Relaxed surfaces of Ta3C2 (P-3m1)

Miller indices refer to the conventional cell with roughly a = 3.1 Å, c = 30.2 Å. A slab's termination, or an adsorbate's site, needn't be the most stable one. Unless it was free, the lattice is the bulk crystal's, which may come from another functional.

A (01-17) slab with H added as an adsorbate (64 C, 1 H and 96 Ta atoms), relaxed in r2SCAN with the first 80 atoms held:
161
Lattice="6.2521 0 0 -1.563 35.617 0 0 0 22.399" pbc="T T F"
C 1.563 0.026 6.269
C 4.689 0.026 6.269
C 0 11.907 6.293
C 3.126 11.907 6.293
C 1.563 23.873 6.268
C 4.689 23.873 6.268
C 1.563 3.198 6.417
C 4.689 3.198 6.417
Ta 1.563 10.459 6.382
Ta 4.689 10.459 6.382
C 0 15.077 6.449
C 3.126 15.077 6.449
Ta 0 22.369 6.404
Ta 3.126 22.369 6.404
Ta 1.563 34.201 6.38
Ta 4.689 34.201 6.38
Ta 0 1.643 6.533
Ta 3.126 1.643 6.533
C 1.563 6.359 6.55
C 4.689 6.359 6.55
Ta 1.563 13.522 6.561
Ta 4.689 13.522 6.561
C 0 18.24 6.57
C 3.126 18.24 6.57
Ta 0 25.341 6.573
Ta 3.126 25.341 6.573
Ta 0 4.746 6.693
Ta 3.126 4.746 6.693
Ta 1.563 16.623 6.725
Ta 4.689 16.623 6.725
C 1.563 30.024 6.671
C 4.689 30.024 6.671
Ta 0 7.828 6.782
Ta 3.126 7.828 6.782
Ta 1.563 19.693 6.819
Ta 4.689 19.693 6.819
Ta 0 31.52 6.872
Ta 3.126 31.52 6.872
Ta 0 28.539 6.99
Ta 3.126 28.539 6.99
Ta 1.563 -0.002 8.566
Ta 4.689 -0.002 8.566
C 0 1.506 8.638
C 3.126 1.506 8.638
Ta 0 11.877 8.596
Ta 3.126 11.877 8.596
Ta 1.563 23.736 8.588
Ta 4.689 23.736 8.588
C 0 4.655 8.744
C 3.126 4.655 8.744
C 1.563 13.377 8.661
C 4.689 13.377 8.661
C 0 25.22 8.702
C 3.126 25.22 8.702
Ta 1.563 3.047 8.758
Ta 4.689 3.047 8.758
Ta 0 14.921 8.786
Ta 3.126 14.921 8.786
C 1.563 16.532 8.774
C 4.689 16.532 8.774
Ta 1.563 26.766 8.762
Ta 4.689 26.766 8.762
Ta 1.563 6.267 8.924
Ta 4.689 6.267 8.924
C 0 7.826 8.894
C 3.126 7.826 8.894
C 1.563 19.701 8.926
C 4.689 19.701 8.926
Ta 1.563 9.324 9.044
Ta 4.689 9.324 9.044
Ta 0 18.142 8.956
Ta 3.126 18.142 8.956
Ta 1.563 30.009 9.021
Ta 4.689 30.009 9.021
C 0 31.587 8.969
C 3.126 31.587 8.969
Ta 0 21.207 9.075
Ta 3.126 21.207 9.075
Ta 1.563 33.097 9.056
Ta 4.689 33.097 9.056
Ta 0 1.449 10.824
Ta 3.126 1.449 10.824
Ta 0 25.173 10.843
Ta 3.125 25.173 10.843
Ta 0 4.511 10.944
Ta 3.126 4.511 10.943
Ta 1.563 13.324 10.855
Ta 4.689 13.323 10.854
C 1.562 26.684 10.934
C 4.688 26.682 10.933
Ta -0.001 28.265 10.875
Ta 3.125 28.265 10.875
C 1.563 2.953 10.972
C 4.689 2.953 10.972
C 0 14.824 11.006
C 3.126 14.824 11.006
Ta 1.563 16.382 10.976
Ta 4.689 16.383 10.977
C 1.563 6.122 11.126
C 4.689 6.122 11.126
Ta 0 7.733 11.114
Ta 3.126 7.733 11.114
Ta 1.563 19.601 11.139
Ta 4.689 19.601 11.137
Ta -0.002 31.509 11.137
Ta 3.125 31.509 11.138
C 1.563 9.275 11.239
C 4.689 9.275 11.238
C 0 17.994 11.155
C 3.126 17.994 11.155
C 1.562 33.055 11.198
C 4.688 33.055 11.199
Ta 0 10.775 11.307
Ta 3.126 10.775 11.307
C 0.001 21.143 11.259
C 3.125 21.143 11.259
Ta 1.563 22.653 11.333
Ta 4.689 22.651 11.335
Ta -0.001 34.538 11.31
Ta 3.125 34.538 11.31
Ta 1.561 29.733 12.899
Ta 4.688 29.734 12.904
Ta 1.561 26.766 13.028
Ta 4.687 26.755 13.027
Ta 1.563 2.962 13.081
Ta 4.689 2.962 13.081
Ta -0.001 14.818 13.116
Ta 3.126 14.818 13.116
Ta 1.563 6.029 13.175
Ta 4.689 6.029 13.175
Ta 0.001 17.902 13.205
Ta 3.125 17.902 13.205
C -0.001 28.257 13.219
C 3.123 28.257 13.22
C -0.001 4.413 13.328
C 3.125 4.413 13.328
Ta 1.562 9.13 13.341
Ta 4.689 9.129 13.341
C 1.563 16.29 13.348
C 4.689 16.289 13.349
Ta 1.561 32.937 13.326
Ta 4.687 32.934 13.327
Ta -0.007 21.01 13.362
Ta 3.133 21.009 13.362
Ta -0.002 0.288 13.497
Ta 3.124 0.288 13.499
C 0 7.576 13.453
C 3.126 7.576 13.453
Ta 1.562 12.193 13.523
Ta 4.689 12.193 13.522
C 4.689 19.448 13.48
C 1.563 19.451 13.482
Ta -0.015 24.053 13.522
Ta 3.141 24.053 13.522
C -0.001 10.746 13.609
C 3.125 10.746 13.609
C 1.563 22.613 13.622
C 4.689 22.607 13.639
C -0.003 34.404 13.631
C 3.124 34.404 13.631
H 1.563 25.181 14.207

A (01-17) slab with H added as an adsorbate (64 C, 1 H and 96 Ta atoms), relaxed in r2SCAN with the first 80 atoms held:
161
Lattice="6.2521 0 0 -1.563 35.617 0 0 0 22.399" pbc="T T F"
C 1.563 0.026 6.269
C 4.689 0.026 6.269
C 0 11.907 6.293
C 3.126 11.907 6.293
C 1.563 23.873 6.268
C 4.689 23.873 6.268
C 1.563 3.198 6.417
C 4.689 3.198 6.417
Ta 1.563 10.459 6.382
Ta 4.689 10.459 6.382
C 0 15.077 6.449
C 3.126 15.077 6.449
Ta 0 22.369 6.404
Ta 3.126 22.369 6.404
Ta 1.563 34.201 6.38
Ta 4.689 34.201 6.38
Ta 0 1.643 6.533
Ta 3.126 1.643 6.533
C 1.563 6.359 6.55
C 4.689 6.359 6.55
Ta 1.563 13.522 6.561
Ta 4.689 13.522 6.561
C 0 18.24 6.57
C 3.126 18.24 6.57
Ta 0 25.341 6.573
Ta 3.126 25.341 6.573
Ta 0 4.746 6.693
Ta 3.126 4.746 6.693
Ta 1.563 16.623 6.725
Ta 4.689 16.623 6.725
C 1.563 30.024 6.671
C 4.689 30.024 6.671
Ta 0 7.828 6.782
Ta 3.126 7.828 6.782
Ta 1.563 19.693 6.819
Ta 4.689 19.693 6.819
Ta 0 31.52 6.872
Ta 3.126 31.52 6.872
Ta 0 28.539 6.99
Ta 3.126 28.539 6.99
Ta 1.563 -0.002 8.566
Ta 4.689 -0.002 8.566
C 0 1.506 8.638
C 3.126 1.506 8.638
Ta 0 11.877 8.596
Ta 3.126 11.877 8.596
Ta 1.563 23.736 8.588
Ta 4.689 23.736 8.588
C 0 4.655 8.744
C 3.126 4.655 8.744
C 1.563 13.377 8.661
C 4.689 13.377 8.661
C 0 25.22 8.702
C 3.126 25.22 8.702
Ta 1.563 3.047 8.758
Ta 4.689 3.047 8.758
Ta 0 14.921 8.786
Ta 3.126 14.921 8.786
C 1.563 16.532 8.774
C 4.689 16.532 8.774
Ta 1.563 26.766 8.762
Ta 4.689 26.766 8.762
Ta 1.563 6.267 8.924
Ta 4.689 6.267 8.924
C 0 7.826 8.894
C 3.126 7.826 8.894
C 1.563 19.701 8.926
C 4.689 19.701 8.926
Ta 1.563 9.324 9.044
Ta 4.689 9.324 9.044
Ta 0 18.142 8.956
Ta 3.126 18.142 8.956
Ta 1.563 30.009 9.021
Ta 4.689 30.009 9.021
C 0 31.587 8.969
C 3.126 31.587 8.969
Ta 0 21.207 9.075
Ta 3.126 21.207 9.075
Ta 1.563 33.097 9.056
Ta 4.689 33.097 9.056
Ta 0 1.443 10.826
Ta 3.126 1.449 10.823
Ta 0.004 25.178 10.843
Ta 3.122 25.178 10.843
Ta 0 4.509 10.944
Ta 3.126 4.511 10.945
Ta 1.563 13.325 10.855
Ta 4.689 13.325 10.855
C 1.563 26.69 10.928
C 4.689 26.688 10.927
Ta -0.002 28.272 10.876
Ta 3.126 28.272 10.876
C 1.563 2.952 10.972
C 4.69 2.952 10.972
C 0 14.826 11.006
C 3.126 14.826 11.006
Ta 1.563 16.384 10.977
Ta 4.689 16.383 10.977
C 1.563 6.121 11.126
C 4.689 6.121 11.126
Ta 0 7.732 11.114
Ta 3.126 7.733 11.115
Ta 1.563 19.605 11.14
Ta 4.689 19.605 11.14
Ta 0.004 31.497 11.14
Ta 3.12 31.497 11.14
C 1.563 9.275 11.238
C 4.689 9.275 11.238
C 0.001 17.996 11.156
C 3.126 17.996 11.156
C 1.562 33.047 11.213
C 4.688 33.042 11.191
Ta 0 10.775 11.307
Ta 3.126 10.775 11.307
C 0 21.146 11.261
C 3.126 21.146 11.261
Ta 1.563 22.656 11.334
Ta 4.689 22.654 11.334
Ta 0 34.53 11.312
Ta 3.124 34.53 11.312
Ta 4.689 29.704 12.822
Ta 4.688 26.743 13.024
Ta 1.562 26.783 13.017
Ta 1.565 2.959 13.08
Ta 4.687 2.959 13.08
Ta 0 14.82 13.117
Ta 3.126 14.821 13.117
Ta 1.562 29.788 13.059
Ta 1.564 6.028 13.175
Ta 4.688 6.028 13.175
Ta 0 17.907 13.207
Ta 3.127 17.907 13.207
C 0.004 28.259 13.224
C 3.12 28.259 13.224
C 0 4.411 13.324
C 3.126 4.413 13.331
Ta 1.563 9.13 13.341
Ta 4.688 9.13 13.341
C 1.563 16.293 13.347
C 4.689 16.293 13.347
Ta 4.687 32.953 13.308
Ta 0.001 21.011 13.365
Ta 3.125 21.012 13.366
Ta 1.561 32.881 13.355
Ta -0.002 0.294 13.5
Ta 3.125 0.282 13.492
C 0 7.576 13.453
C 3.126 7.576 13.452
Ta 1.563 12.194 13.522
Ta 4.689 12.194 13.522
C 1.563 19.455 13.483
C 4.689 19.455 13.482
Ta 0.001 24.066 13.518
Ta 3.126 24.066 13.518
C 0 10.747 13.609
C 3.126 10.747 13.609
C 1.564 22.629 13.63
C 4.69 22.63 13.632
C 0.002 34.397 13.624
C 3.119 34.397 13.625
H 1.561 31.228 14.343

A (01-17) slab with OH added as an adsorbate (64 C, 1 H, 1 O and 96 Ta atoms), relaxed in r2SCAN with the first 80 atoms held:
162
Lattice="6.2521 0 0 -1.563 35.617 0 0 0 22.399" pbc="T T F"
C 1.563 0.026 6.269
C 4.689 0.026 6.269
C 0 11.907 6.293
C 3.126 11.907 6.293
C 1.563 23.873 6.268
C 4.689 23.873 6.268
C 1.563 3.198 6.417
C 4.689 3.198 6.417
Ta 1.563 10.459 6.382
Ta 4.689 10.459 6.382
C 0 15.077 6.449
C 3.126 15.077 6.449
Ta 0 22.369 6.404
Ta 3.126 22.369 6.404
Ta 1.563 34.201 6.38
Ta 4.689 34.201 6.38
Ta 0 1.643 6.533
Ta 3.126 1.643 6.533
C 1.563 6.359 6.55
C 4.689 6.359 6.55
Ta 1.563 13.522 6.561
Ta 4.689 13.522 6.561
C 0 18.24 6.57
C 3.126 18.24 6.57
Ta 0 25.341 6.573
Ta 3.126 25.341 6.573
Ta 0 4.746 6.693
Ta 3.126 4.746 6.693
Ta 1.563 16.623 6.725
Ta 4.689 16.623 6.725
C 1.563 30.024 6.671
C 4.689 30.024 6.671
Ta 0 7.828 6.782
Ta 3.126 7.828 6.782
Ta 1.563 19.693 6.819
Ta 4.689 19.693 6.819
Ta 0 31.52 6.872
Ta 3.126 31.52 6.872
Ta 0 28.539 6.99
Ta 3.126 28.539 6.99
Ta 1.563 -0.002 8.566
Ta 4.689 -0.002 8.566
C 0 1.506 8.638
C 3.126 1.506 8.638
Ta 0 11.877 8.596
Ta 3.126 11.877 8.596
Ta 1.563 23.736 8.588
Ta 4.689 23.736 8.588
C 0 4.655 8.744
C 3.126 4.655 8.744
C 1.563 13.377 8.661
C 4.689 13.377 8.661
C 0 25.22 8.702
C 3.126 25.22 8.702
Ta 1.563 3.047 8.758
Ta 4.689 3.047 8.758
Ta 0 14.921 8.786
Ta 3.126 14.921 8.786
C 1.563 16.532 8.774
C 4.689 16.532 8.774
Ta 1.563 26.766 8.762
Ta 4.689 26.766 8.762
Ta 1.563 6.267 8.924
Ta 4.689 6.267 8.924
C 0 7.826 8.894
C 3.126 7.826 8.894
C 1.563 19.701 8.926
C 4.689 19.701 8.926
Ta 1.563 9.324 9.044
Ta 4.689 9.324 9.044
Ta 0 18.142 8.956
Ta 3.126 18.142 8.956
Ta 1.563 30.009 9.021
Ta 4.689 30.009 9.021
C 0 31.587 8.969
C 3.126 31.587 8.969
Ta 0 21.207 9.075
Ta 3.126 21.207 9.075
Ta 1.563 33.097 9.056
Ta 4.689 33.097 9.056
Ta -0.001 1.444 10.829
Ta 3.125 1.453 10.822
Ta 0.005 25.176 10.842
Ta 3.126 25.175 10.842
Ta 0 4.51 10.944
Ta 3.126 4.515 10.944
Ta 1.563 13.325 10.855
Ta 4.689 13.325 10.855
C 1.566 26.686 10.928
C 4.691 26.687 10.926
Ta 0.001 28.271 10.871
Ta 3.128 28.268 10.869
C 1.562 2.955 10.973
C 4.689 2.955 10.972
C 0 14.826 11.006
C 3.126 14.826 11.006
Ta 1.563 16.384 10.976
Ta 4.689 16.383 10.977
C 1.562 6.123 11.126
C 4.689 6.123 11.125
Ta 0 7.734 11.114
Ta 3.126 7.735 11.115
Ta 1.564 19.605 11.14
Ta 4.69 19.605 11.14
Ta 0.013 31.498 11.149
C 1.563 9.276 11.238
C 4.689 9.276 11.238
C 0.001 17.996 11.156
C 3.126 17.996 11.156
Ta 3.109 31.496 11.155
C 4.686 33.041 11.182
C 1.56 33.052 11.222
Ta 0 10.776 11.306
Ta 3.126 10.777 11.306
C 0.001 21.145 11.26
C 3.127 21.145 11.26
Ta 1.564 22.655 11.334
Ta 4.69 22.654 11.334
Ta -0.003 34.533 11.307
Ta 3.121 34.531 11.309
Ta 4.699 29.695 12.795
Ta 4.695 26.741 13.023
Ta 1.567 26.775 13.011
Ta 1.564 2.962 13.081
Ta 4.683 2.963 13.081
Ta 0 14.82 13.117
Ta 3.126 14.821 13.117
Ta 1.577 29.78 13.127
Ta 1.564 6.031 13.176
Ta 4.687 6.031 13.175
Ta 0.001 17.907 13.207
Ta 3.128 17.907 13.206
C 0.019 28.261 13.221
C 3.123 28.256 13.211
C -0.002 4.414 13.321
C 3.124 4.418 13.332
Ta 1.563 9.132 13.341
Ta 4.688 9.133 13.341
C 1.563 16.293 13.347
C 4.689 16.293 13.347
Ta 4.68 32.972 13.282
Ta 0.002 21.011 13.365
Ta 3.126 21.011 13.366
Ta 1.549 32.89 13.383
Ta -0.008 0.31 13.504
Ta 3.118 0.294 13.487
C -0.001 7.578 13.454
C 3.125 7.579 13.453
Ta 1.563 12.195 13.522
Ta 4.689 12.196 13.522
C 1.564 19.455 13.483
C 4.69 19.455 13.482
Ta 0.003 24.066 13.518
Ta 3.128 24.065 13.518
C 0 10.748 13.609
C 3.126 10.749 13.61
C 1.565 22.628 13.632
C 4.691 22.63 13.632
C -0.002 34.41 13.62
C 3.107 34.412 13.617
O 1.546 31.183 14.691
H 0.735 31.131 15.211

A (01-17) slab with OH added as an adsorbate (64 C, 1 H, 1 O and 96 Ta atoms), relaxed in r2SCAN with the first 80 atoms held:
162
Lattice="6.2521 0 0 -1.563 35.617 0 0 0 22.399" pbc="T T F"
C 1.563 0.026 6.269
C 4.689 0.026 6.269
C 0 11.907 6.293
C 3.126 11.907 6.293
C 1.563 23.873 6.268
C 4.689 23.873 6.268
C 1.563 3.198 6.417
C 4.689 3.198 6.417
Ta 1.563 10.459 6.382
Ta 4.689 10.459 6.382
C 0 15.077 6.449
C 3.126 15.077 6.449
Ta 0 22.369 6.404
Ta 3.126 22.369 6.404
Ta 1.563 34.201 6.38
Ta 4.689 34.201 6.38
Ta 0 1.643 6.533
Ta 3.126 1.643 6.533
C 1.563 6.359 6.55
C 4.689 6.359 6.55
Ta 1.563 13.522 6.561
Ta 4.689 13.522 6.561
C 0 18.24 6.57
C 3.126 18.24 6.57
Ta 0 25.341 6.573
Ta 3.126 25.341 6.573
Ta 0 4.746 6.693
Ta 3.126 4.746 6.693
Ta 1.563 16.623 6.725
Ta 4.689 16.623 6.725
C 1.563 30.024 6.671
C 4.689 30.024 6.671
Ta 0 7.828 6.782
Ta 3.126 7.828 6.782
Ta 1.563 19.693 6.819
Ta 4.689 19.693 6.819
Ta 0 31.52 6.872
Ta 3.126 31.52 6.872
Ta 0 28.539 6.99
Ta 3.126 28.539 6.99
Ta 1.563 -0.002 8.566
Ta 4.689 -0.002 8.566
C 0 1.506 8.638
C 3.126 1.506 8.638
Ta 0 11.877 8.596
Ta 3.126 11.877 8.596
Ta 1.563 23.736 8.588
Ta 4.689 23.736 8.588
C 0 4.655 8.744
C 3.126 4.655 8.744
C 1.563 13.377 8.661
C 4.689 13.377 8.661
C 0 25.22 8.702
C 3.126 25.22 8.702
Ta 1.563 3.047 8.758
Ta 4.689 3.047 8.758
Ta 0 14.921 8.786
Ta 3.126 14.921 8.786
C 1.563 16.532 8.774
C 4.689 16.532 8.774
Ta 1.563 26.766 8.762
Ta 4.689 26.766 8.762
Ta 1.563 6.267 8.924
Ta 4.689 6.267 8.924
C 0 7.826 8.894
C 3.126 7.826 8.894
C 1.563 19.701 8.926
C 4.689 19.701 8.926
Ta 1.563 9.324 9.044
Ta 4.689 9.324 9.044
Ta 0 18.142 8.956
Ta 3.126 18.142 8.956
Ta 1.563 30.009 9.021
Ta 4.689 30.009 9.021
C 0 31.587 8.969
C 3.126 31.587 8.969
Ta 0 21.207 9.075
Ta 3.126 21.207 9.075
Ta 1.563 33.097 9.056
Ta 4.689 33.097 9.056
Ta 0 1.448 10.824
Ta 3.126 1.448 10.824
Ta 0.005 25.176 10.849
Ta 3.12 25.176 10.849
Ta 0 4.511 10.943
Ta 3.126 4.51 10.943
Ta 1.563 13.321 10.854
Ta 4.689 13.323 10.854
C 1.562 26.695 10.929
C 4.689 26.684 10.923
Ta 0 28.271 10.871
Ta 3.124 28.271 10.871
C 1.563 2.953 10.972
C 4.689 2.953 10.972
C 0 14.822 11.005
C 3.127 14.822 11.005
Ta 1.563 16.378 10.975
Ta 4.689 16.381 10.977
C 1.563 6.121 11.126
C 4.689 6.121 11.126
Ta 0 7.732 11.114
Ta 3.126 7.732 11.114
Ta 1.563 19.598 11.134
Ta 4.689 19.598 11.136
Ta -0.001 31.508 11.136
Ta 3.125 31.509 11.136
C 1.563 9.273 11.238
C 4.689 9.273 11.238
C 0 17.991 11.154
C 3.126 17.991 11.154
C 1.562 33.054 11.198
C 4.688 33.053 11.198
Ta 0 10.773 11.306
Ta 3.126 10.774 11.307
C 0.003 21.147 11.26
C 3.123 21.147 11.26
Ta 1.563 22.661 11.341
Ta 4.689 22.655 11.332
Ta -0.001 34.537 11.311
Ta 3.125 34.537 11.311
Ta 1.562 29.742 12.903
Ta 4.688 29.741 12.904
Ta 1.562 26.794 13.018
Ta 4.687 26.774 12.999
Ta 1.563 2.961 13.081
Ta 4.689 2.961 13.081
Ta 0 14.816 13.116
Ta 3.126 14.816 13.116
Ta 1.563 6.028 13.175
Ta 4.689 6.028 13.175
Ta 0.001 17.894 13.203
Ta 3.125 17.894 13.203
C 0 28.264 13.226
C 3.123 28.265 13.226
C -0.001 4.412 13.328
C 3.126 4.412 13.329
Ta 1.563 9.128 13.34
Ta 4.689 9.127 13.34
C 1.563 16.286 13.348
C 4.689 16.284 13.35
Ta 1.56 32.938 13.327
Ta 4.686 32.936 13.327
Ta -0.008 20.994 13.358
Ta 3.135 20.994 13.358
Ta -0.002 0.288 13.498
Ta 3.124 0.288 13.498
C 0 7.574 13.453
C 3.126 7.574 13.453
Ta 1.563 12.19 13.522
Ta 4.689 12.19 13.52
C 1.563 19.444 13.472
C 4.689 19.438 13.488
C 0 10.743 13.609
C 3.126 10.743 13.609
C 1.563 22.581 13.601
Ta -0.024 24.037 13.562
Ta 3.151 24.037 13.559
C -0.003 34.405 13.633
C 3.123 34.405 13.633
C 4.69 22.6 13.654
O 1.563 25.256 14.587
H 1.573 25.55 15.501

A (01-17) slab (64 C and 96 Ta atoms), relaxed in HSE06+D4 with the first 80 atoms held:
160
Lattice="6.2521 0 0 -1.563 35.617 0 0 0 22.399" pbc="T T F"
C 1.563 0.026 6.269
C 4.689 0.026 6.269
C 0 11.907 6.293
C 3.126 11.907 6.293
C 1.563 23.873 6.268
C 4.689 23.873 6.268
C 1.563 3.198 6.417
C 4.689 3.198 6.417
Ta 1.563 10.459 6.382
Ta 4.689 10.459 6.382
C 0 15.077 6.449
C 3.126 15.077 6.449
Ta 0 22.369 6.404
Ta 3.126 22.369 6.404
Ta 1.563 34.201 6.38
Ta 4.689 34.201 6.38
Ta 0 1.643 6.533
Ta 3.126 1.643 6.533
C 1.563 6.359 6.55
C 4.689 6.359 6.55
Ta 1.563 13.522 6.561
Ta 4.689 13.522 6.561
C 0 18.24 6.57
C 3.126 18.24 6.57
Ta 0 25.341 6.573
Ta 3.126 25.341 6.573
Ta 0 4.746 6.693
Ta 3.126 4.746 6.693
Ta 1.563 16.623 6.725
Ta 4.689 16.623 6.725
C 1.563 30.024 6.671
C 4.689 30.024 6.671
Ta 0 7.828 6.782
Ta 3.126 7.828 6.782
Ta 1.563 19.693 6.819
Ta 4.689 19.693 6.819
Ta 0 31.52 6.872
Ta 3.126 31.52 6.872
Ta 0 28.539 6.99
Ta 3.126 28.539 6.99
Ta 1.563 -0.002 8.566
Ta 4.689 -0.002 8.566
C 0 1.506 8.638
C 3.126 1.506 8.638
Ta 0 11.877 8.596
Ta 3.126 11.877 8.596
Ta 1.563 23.736 8.588
Ta 4.689 23.736 8.588
C 0 4.655 8.744
C 3.126 4.655 8.744
C 1.563 13.377 8.661
C 4.689 13.377 8.661
C 0 25.22 8.702
C 3.126 25.22 8.702
Ta 1.563 3.047 8.758
Ta 4.689 3.047 8.758
Ta 0 14.921 8.786
Ta 3.126 14.921 8.786
C 1.563 16.532 8.774
C 4.689 16.532 8.774
Ta 1.563 26.766 8.762
Ta 4.689 26.766 8.762
Ta 1.563 6.267 8.924
Ta 4.689 6.267 8.924
C 0 7.826 8.894
C 3.126 7.826 8.894
C 1.563 19.701 8.926
C 4.689 19.701 8.926
Ta 1.563 9.324 9.044
Ta 4.689 9.324 9.044
Ta 0 18.142 8.956
Ta 3.126 18.142 8.956
Ta 1.563 30.009 9.021
Ta 4.689 30.009 9.021
C 0 31.587 8.969
C 3.126 31.587 8.969
Ta 0 21.207 9.075
Ta 3.126 21.207 9.075
Ta 1.563 33.097 9.056
Ta 4.689 33.097 9.056
Ta 0 1.459 10.803
Ta 3.126 1.459 10.803
Ta 1.563 13.33 10.834
Ta 4.689 13.33 10.834
Ta -0.001 25.164 10.824
Ta 3.126 25.164 10.824
Ta 0 4.511 10.926
Ta 3.126 4.511 10.926
C 1.562 26.673 10.909
C 4.689 26.673 10.909
Ta -0.001 28.249 10.856
Ta 3.125 28.249 10.856
C 1.563 2.963 10.95
C 4.689 2.963 10.95
C 0 14.83 10.985
C 3.126 14.83 10.985
Ta 1.563 16.378 10.961
Ta 4.689 16.378 10.961
C 1.563 6.124 11.106
C 4.689 6.124 11.106
Ta 0 7.735 11.095
Ta 3.126 7.735 11.095
C 0.001 17.994 11.136
C 3.127 17.994 11.136
Ta 1.563 19.602 11.12
Ta 4.689 19.602 11.12
Ta -0.001 31.517 11.122
Ta 3.125 31.517 11.122
C 1.563 9.269 11.215
C 4.689 9.269 11.215
C 0 21.135 11.239
C 3.126 21.135 11.239
C 1.562 33.054 11.182
C 4.688 33.054 11.182
Ta 0 10.768 11.287
Ta 3.126 10.768 11.287
Ta 1.563 22.642 11.317
Ta 4.689 22.642 11.317
Ta -0.001 34.536 11.293
Ta 3.125 34.536 11.293
Ta 1.562 29.706 12.859
Ta 4.688 29.706 12.859
Ta 1.562 2.974 13.048
Ta 4.688 2.974 13.048
Ta 1.562 26.742 12.995
Ta 4.688 26.742 12.995
Ta 1.563 6.033 13.141
Ta 4.689 6.033 13.141
Ta 0 14.821 13.086
Ta 3.126 14.821 13.086
Ta 0.001 17.901 13.173
Ta 3.127 17.901 13.173
C -0.002 28.232 13.19
C 3.125 28.232 13.19
C -0.001 4.418 13.293
C 3.125 4.418 13.293
Ta 1.562 9.126 13.308
Ta 4.688 9.126 13.308
C 1.562 16.289 13.31
C 4.688 16.289 13.31
Ta 0 20.999 13.335
Ta 3.126 20.999 13.335
Ta 1.56 32.953 13.299
Ta 4.686 32.953 13.299
C -0.001 7.578 13.419
C 3.125 7.578 13.419
C 1.563 19.446 13.448
C 4.689 19.446 13.448
Ta -0.002 0.284 13.469
Ta 3.124 0.284 13.469
Ta 1.563 12.182 13.493
Ta 4.689 12.182 13.493
Ta 0.002 24.045 13.496
Ta 3.128 24.045 13.496
C 0 10.742 13.573
C 3.126 10.742 13.573
C 1.565 22.611 13.596
C 4.691 22.611 13.596
C -0.003 34.41 13.604
C 3.123 34.41 13.604
